Relaxed structures from a DFT study of CCC adsorbed on Al/Co-terminated CoAl(110)

They can include metastable forms and reference structures, such as a clean host or a free molecule. Learned potentials proposed many of the starting structures, and made any amorphous part.

A slab (Al32C3Co32), relaxed in rev-vdW-DF2 with the first 32 atoms held:
67
Lattice="9.8332 0 0 -3.2777 9.2708 0 0 0 20" pbc="T T F"
Al 0 0 6
Co 2.458 0 6
Al 4.917 0 6
Co 7.375 0 6
Co -0.819 2.318 6
Al 1.639 2.318 6
Co 4.097 2.318 6
Al 6.555 2.318 6
Al -1.639 4.635 6
Co 0.819 4.635 6
Al 3.278 4.635 6
Co 5.736 4.635 6
Co -2.458 6.953 6
Al 0 6.953 6
Co 2.458 6.953 6
Al 4.917 6.953 6
Co 0.819 1.159 8.007
Al 3.278 1.159 8.007
Co 5.736 1.159 8.007
Al 8.194 1.159 8.007
Al 0 3.477 8.007
Co 2.458 3.477 8.007
Al 4.917 3.477 8.007
Co 7.375 3.477 8.007
Co -0.819 5.794 8.007
Al 1.639 5.794 8.007
Co 4.097 5.794 8.007
Al 6.555 5.794 8.007
Al -1.639 8.112 8.007
Co 0.819 8.112 8.007
Al 3.278 8.112 8.007
Co 5.736 8.112 8.007
Co 7.361 0.01 10.013
Al 9.823 0.001 10.001
Al 1.654 2.311 10.001
Co 4.116 2.304 10.006
Co 8.997 2.325 10.016
Co 0.828 4.63 9.982
Al 3.289 4.623 10.001
Co 5.758 4.629 10.02
Al 8.182 4.619 9.973
Co -2.449 6.946 10.034
Al 0.011 6.97 9.973
Co 2.446 6.966 10.016
Al 4.912 6.963 10.001
Co -0.806 9.252 10.02
Al 6.562 2.322 10.057
Al 1.637 9.263 10.057
Co -0.603 5.641 11.837
Co 0.833 1.15 11.904
Co 2.512 3.439 11.935
Co 4.11 5.785 11.904
Co 5.717 8.125 11.926
Co 5.747 1.151 11.983
Al 3.283 1.13 12.132
Al 8.214 1.177 12.15
Al 0.114 3.377 12.147
Al 4.946 3.481 12.132
Co 7.498 3.614 12.1
Al 1.771 5.72 12.147
Al 6.464 5.86 12.149
Co 0.731 7.951 12.1
Al 3.267 8.088 12.15
Al -1.731 8.176 12.149
C 8.017 4.921 13.311
C -0.329 7.025 13.311
C -1.152 6.03 13.709

A slab (Al32C3Co32), relaxed in rev-vdW-DF2 with the first 32 atoms held:
67
Lattice="9.8332 0 0 -3.2777 9.2708 0 0 0 20" pbc="T T F"
Al 0 0 6
Co 2.458 0 6
Al 4.917 0 6
Co 7.375 0 6
Co -0.819 2.318 6
Al 1.639 2.318 6
Co 4.097 2.318 6
Al 6.555 2.318 6
Al -1.639 4.635 6
Co 0.819 4.635 6
Al 3.278 4.635 6
Co 5.736 4.635 6
Co -2.458 6.953 6
Al 0 6.953 6
Co 2.458 6.953 6
Al 4.917 6.953 6
Co 0.819 1.159 8.007
Al 3.278 1.159 8.007
Co 5.736 1.159 8.007
Al 8.194 1.159 8.007
Al 0 3.477 8.007
Co 2.458 3.477 8.007
Al 4.917 3.477 8.007
Co 7.375 3.477 8.007
Co -0.819 5.794 8.007
Al 1.639 5.794 8.007
Co 4.097 5.794 8.007
Al 6.555 5.794 8.007
Al -1.639 8.112 8.007
Co 0.819 8.112 8.007
Al 3.278 8.112 8.007
Co 5.736 8.112 8.007
Co 7.366 0.006 10.034
Al 1.628 2.33 10.001
Co 4.09 2.323 9.983
Al 6.568 2.333 9.973
Co 8.993 2.324 10.02
Co 0.801 4.648 10.006
Al 3.263 4.641 10.002
Co 5.753 4.628 10.017
Co -2.443 6.942 10.013
Co 2.446 6.971 10.02
Al 4.928 6.952 10
Al -3.273 9.26 10.001
Co -0.807 9.258 10.016
Al 1.628 9.253 9.973
Al 8.189 4.631 10.056
Al 0.002 6.96 10.057
Co 5.52 1.313 11.837
Co 0.808 1.168 11.904
Co 2.405 3.513 11.935
Co 4.085 5.803 11.904
Co 5.757 8.098 11.926
Co -0.83 5.801 11.983
Al 8.287 1.092 12.148
Al 3.147 1.232 12.147
Co 7.254 3.338 12.1
Al -0.029 3.471 12.133
Al 4.803 3.576 12.148
Al 1.635 5.822 12.132
Al 3.373 8.047 12.149
Al -1.627 8.136 12.149
Co 0.91 8.272 12.099
Al 6.537 5.775 12.15
C 6.734 2.031 13.309
C 1.97 9.197 13.31
C 6.075 0.92 13.706

A slab (Al32C3Co32), relaxed in rev-vdW-DF2 with the first 32 atoms held:
67
Lattice="9.8332 0 0 -3.2777 9.2708 0 0 0 20" pbc="T T F"
Al 0 0 6
Co 2.458 0 6
Al 4.917 0 6
Co 7.375 0 6
Co -0.819 2.318 6
Al 1.639 2.318 6
Co 4.097 2.318 6
Al 6.555 2.318 6
Al -1.639 4.635 6
Co 0.819 4.635 6
Al 3.278 4.635 6
Co 5.736 4.635 6
Co -2.458 6.953 6
Al 0 6.953 6
Co 2.458 6.953 6
Al 4.917 6.953 6
Co 0.819 1.159 8.007
Al 3.278 1.159 8.007
Co 5.736 1.159 8.007
Al 8.194 1.159 8.007
Al 0 3.477 8.007
Co 2.458 3.477 8.007
Al 4.917 3.477 8.007
Co 7.375 3.477 8.007
Co -0.819 5.794 8.007
Al 1.639 5.794 8.007
Co 4.097 5.794 8.007
Al 6.555 5.794 8.007
Al -1.639 8.112 8.007
Co 0.819 8.112 8.007
Al 3.278 8.112 8.007
Co 5.736 8.112 8.007
Co 2.448 0.007 10.034
Al 4.924 0.004 10.016
Al 1.643 2.317 10.003
Co 4.077 2.332 10.027
Al 6.539 2.308 9.987
Co 9.01 2.285 9.966
Co 0.814 4.641 10.003
Al 3.285 4.643 10.019
Co 5.733 4.638 10.002
Al 8.173 4.644 10.019
Co -2.419 6.939 10.042
Al 0.01 6.958 10.026
Co 2.467 6.957 9.987
Al 4.931 6.957 10.008
Al -3.27 9.258 10.04
Co 4.108 9.268 9.997
Co 5.766 1.175 11.94
Al -0.19 3.399 11.904
Co 7.287 3.412 11.907
Co 4.144 5.816 11.934
Co 0.839 8.123 11.938
Co 5.749 8.078 11.95
Co 2.478 3.428 12.035
Al 8.204 1.116 12.146
Co 0.91 1.225 12.064
Co -0.735 5.774 12.117
Al 1.74 5.846 12.053
Al 6.579 5.772 12.142
Al 3.372 1.12 12.165
Al 4.905 3.479 12.17
Al -1.63 8.117 12.153
Al 3.296 8.132 12.15
C 1.28 2.52 13.279
C 0.227 4.88 13.346
C 1.064 3.836 13.581
